Relaxed structures: monolayer PtSe2 on Cr(100)

The learned potential PET-MAD placed the sheet on the contact. DFT then relaxed the sheet and the contact's outer planes.

The sheet on a slab of the contact (Cr90Pt10Se20), relaxed in r2SCAN+rVV10:
120
Lattice="0 6.3816 0 -18.4222 0 0 0 0 26.1252" pbc="T T F"
Cr -14.124 0.638 6.975
Cr -7.983 0.638 6.975
Cr -1.842 0.638 6.975
Cr -17.808 1.915 6.975
Cr -11.667 1.915 6.975
Cr -5.527 1.915 6.975
Cr -15.352 3.191 6.975
Cr -9.211 3.191 6.975
Cr -3.07 3.191 6.975
Cr -12.896 4.467 6.975
Cr -6.755 4.467 6.975
Cr -0.614 4.467 6.975
Cr -16.58 5.744 6.975
Cr -10.439 5.744 6.975
Cr -4.298 5.744 6.975
Cr -12.281 0 8.216
Cr -6.141 0 8.216
Cr 0 0 8.216
Cr -15.966 1.276 8.216
Cr -9.825 1.276 8.216
Cr -3.684 1.276 8.216
Cr -13.51 2.553 8.216
Cr -7.369 2.553 8.216
Cr -1.228 2.553 8.216
Cr -17.194 3.829 8.216
Cr -11.053 3.829 8.216
Cr -4.913 3.829 8.216
Cr -14.738 5.105 8.216
Cr -8.597 5.105 8.216
Cr -2.456 5.105 8.216
Cr -14.124 0.638 9.729
Cr -7.983 0.638 9.729
Cr -1.842 0.638 9.729
Cr -17.808 1.915 9.729
Cr -11.667 1.915 9.729
Cr -5.527 1.915 9.729
Cr -15.352 3.191 9.729
Cr -9.211 3.191 9.729
Cr -3.07 3.191 9.729
Cr -12.896 4.467 9.729
Cr -6.755 4.467 9.729
Cr -0.614 4.467 9.729
Cr -16.58 5.744 9.729
Cr -10.439 5.744 9.729
Cr -4.298 5.744 9.729
Cr -12.281 0 11.065
Cr -6.141 0 11.065
Cr 0 0 11.065
Cr -15.966 1.276 11.065
Cr -9.825 1.276 11.065
Cr -3.684 1.276 11.065
Cr -13.51 2.553 11.065
Cr -7.369 2.553 11.065
Cr -1.228 2.553 11.065
Cr -17.194 3.829 11.065
Cr -11.053 3.829 11.065
Cr -4.913 3.829 11.065
Cr -14.738 5.105 11.065
Cr -8.597 5.105 11.065
Cr -2.456 5.105 11.065
Cr -14.125 0.648 12.544
Cr -7.964 0.599 12.524
Cr -5.532 1.907 12.537
Cr -15.353 3.229 12.546
Cr -3.083 3.151 12.52
Cr -6.765 4.454 12.546
Cr -0.618 4.465 12.509
Cr -4.302 5.74 12.53
Cr -16.595 5.78 12.498
Cr -10.45 5.761 12.541
Cr -1.822 0.638 12.561
Cr -17.78 1.916 12.565
Cr -11.664 1.94 12.607
Cr -9.219 3.182 12.557
Cr -12.896 4.462 12.572
Cr -12.297 0.009 13.796
Cr -7.335 2.563 13.846
Cr -17.211 3.917 13.774
Cr -2.467 5.049 13.77
Cr -14.773 5.2 13.767
Cr -6.127 6.347 13.806
Cr -18.304 0.096 13.911
Cr -9.709 1.308 13.875
Cr -3.662 1.323 13.904
Cr -1.302 2.479 13.857
Cr -4.924 3.675 13.879
Cr -8.711 5.006 13.854
Cr -15.925 1.306 14.045
Cr -13.55 2.663 14.009
Cr -11.13 3.846 14.056
Se -6.702 4.553 15.246
Se -1.919 0.317 15.281
Se -11.567 1.679 15.337
Se -17.858 2.245 15.278
Se -3 3.401 15.379
Se -13.073 4.749 15.417
Pt -5.519 1.57 15.545
Se -16.493 5.494 15.474
Se -8.134 1.53 15.924
Se -9.822 4.684 15.971
Se -14.784 2.096 16.164
Pt -9.976 0.385 17.283
Pt -16.968 1.147 17.329
Pt -8.157 3.518 17.391
Pt -15.324 4.257 17.467
Se -4.625 1 17.77
Pt -2.407 2.119 18.14
Pt -0.991 4.366 18.161
Se -0.697 0.418 18.401
Pt -5.358 5.138 18.379
Se -17.365 3.319 18.515
Pt -13.364 1.103 18.715
Se -7.798 5.562 18.748
Se -9.843 2.328 18.788
Pt -11.92 3.383 18.761
Se -11.63 5.831 18.829
Se -6.262 2.925 18.858
Se -15.475 6.282 18.896
Se -3.211 4.218 19.058
Se -14.186 3.258 19.412

The sheet on a slab of the contact (Cr105Pt10Se20), relaxed in r2SCAN+rVV10:
135
Lattice="0 6.3816 0 -18.4222 0 0 0 0 27.5431" pbc="T T F"
Cr -12.281 0 6.964
Cr -6.141 0 6.964
Cr 0 0 6.964
Cr -15.966 1.276 6.964
Cr -9.825 1.276 6.964
Cr -3.684 1.276 6.964
Cr -13.51 2.553 6.964
Cr -7.369 2.553 6.964
Cr -1.228 2.553 6.964
Cr -17.194 3.829 6.964
Cr -11.053 3.829 6.964
Cr -4.913 3.829 6.964
Cr -14.738 5.105 6.964
Cr -8.597 5.105 6.964
Cr -2.456 5.105 6.964
Cr -14.124 0.638 8.223
Cr -7.983 0.638 8.223
Cr -1.842 0.638 8.223
Cr -17.808 1.915 8.223
Cr -11.667 1.915 8.223
Cr -5.527 1.915 8.223
Cr -15.352 3.191 8.223
Cr -9.211 3.191 8.223
Cr -3.07 3.191 8.223
Cr -12.896 4.467 8.223
Cr -6.755 4.467 8.223
Cr -0.614 4.467 8.223
Cr -16.58 5.744 8.223
Cr -10.439 5.744 8.223
Cr -4.298 5.744 8.223
Cr -12.281 0 9.699
Cr -6.141 0 9.699
Cr 0 0 9.699
Cr -15.966 1.276 9.699
Cr -9.825 1.276 9.699
Cr -3.684 1.276 9.699
Cr -13.51 2.553 9.699
Cr -7.369 2.553 9.699
Cr -1.228 2.553 9.699
Cr -17.194 3.829 9.699
Cr -11.053 3.829 9.699
Cr -4.913 3.829 9.699
Cr -14.738 5.105 9.699
Cr -8.597 5.105 9.699
Cr -2.456 5.105 9.699
Cr -14.124 0.638 11.095
Cr -7.983 0.638 11.095
Cr -1.842 0.638 11.095
Cr -17.808 1.915 11.095
Cr -11.667 1.915 11.095
Cr -5.527 1.915 11.095
Cr -15.352 3.191 11.095
Cr -9.211 3.191 11.095
Cr -3.07 3.191 11.095
Cr -12.896 4.467 11.095
Cr -6.755 4.467 11.095
Cr -0.614 4.467 11.095
Cr -16.58 5.744 11.095
Cr -10.439 5.744 11.095
Cr -4.298 5.744 11.095
Cr -12.281 0 12.509
Cr -6.141 0 12.509
Cr 0 0 12.509
Cr -15.966 1.276 12.509
Cr -9.825 1.276 12.509
Cr -3.684 1.276 12.509
Cr -13.51 2.553 12.509
Cr -7.369 2.553 12.509
Cr -1.228 2.553 12.509
Cr -17.194 3.829 12.509
Cr -11.053 3.829 12.509
Cr -4.913 3.829 12.509
Cr -14.738 5.105 12.509
Cr -8.597 5.105 12.509
Cr -2.456 5.105 12.509
Cr -7.991 0.627 13.946
Cr -1.851 0.603 13.851
Cr -14.128 0.672 13.941
Cr -17.813 1.911 13.908
Cr -15.366 3.23 13.88
Cr -9.221 3.202 13.928
Cr -3.079 3.18 13.927
Cr -6.725 4.437 13.905
Cr -12.893 4.478 13.94
Cr -4.296 5.742 13.884
Cr -11.666 1.904 13.953
Cr -5.535 1.904 13.963
Cr -0.608 4.46 13.973
Cr -16.561 5.744 13.971
Cr -10.434 5.765 14.011
Cr -15.993 1.372 15.212
Cr -1.267 2.438 15.217
Cr -13.557 2.658 15.216
Cr -11.076 3.819 15.225
Cr -7.555 2.464 15.308
Cr -17.06 3.915 15.342
Cr -4.815 3.871 15.254
Cr -8.4 5.116 15.307
Cr -6.058 6.338 15.307
Cr -0.148 6.311 15.321
Cr -12.308 0.123 15.413
Cr -3.638 1.022 15.353
Cr -2.503 5.274 15.388
Cr -9.87 1.336 15.5
Cr -14.687 5.093 15.467
Se -5.469 2.007 16.604
Se -0.712 4.155 16.669
Se -10.319 5.535 16.709
Se -16.637 6.048 16.686
Se -1.754 0.88 16.941
Se -11.854 2.189 16.859
Se -15.269 2.907 16.938
Pt -4.334 5.379 17.111
Se -6.923 5.29 17.384
Se -8.595 2.113 17.463
Se -13.512 5.873 17.566
Pt -15.708 4.914 18.712
Pt -6.894 0.92 18.818
Pt -8.687 4.15 18.841
Pt -14.034 1.643 18.878
Se -3.294 4.728 19.261
Pt -18.122 1.72 19.63
Pt -1.106 5.845 19.653
Pt -4.035 2.493 19.847
Se -16.065 0.676 19.945
Se -17.818 4.151 19.858
Pt -10.62 0.763 20.222
Se -6.467 2.932 20.193
Pt -12.076 4.864 20.164
Se -4.976 0.293 20.267
Se -14.194 3.676 20.296
Se -8.529 6.118 20.294
Se -10.348 3.215 20.363
Se -1.899 1.57 20.578
Se -12.898 0.644 20.823
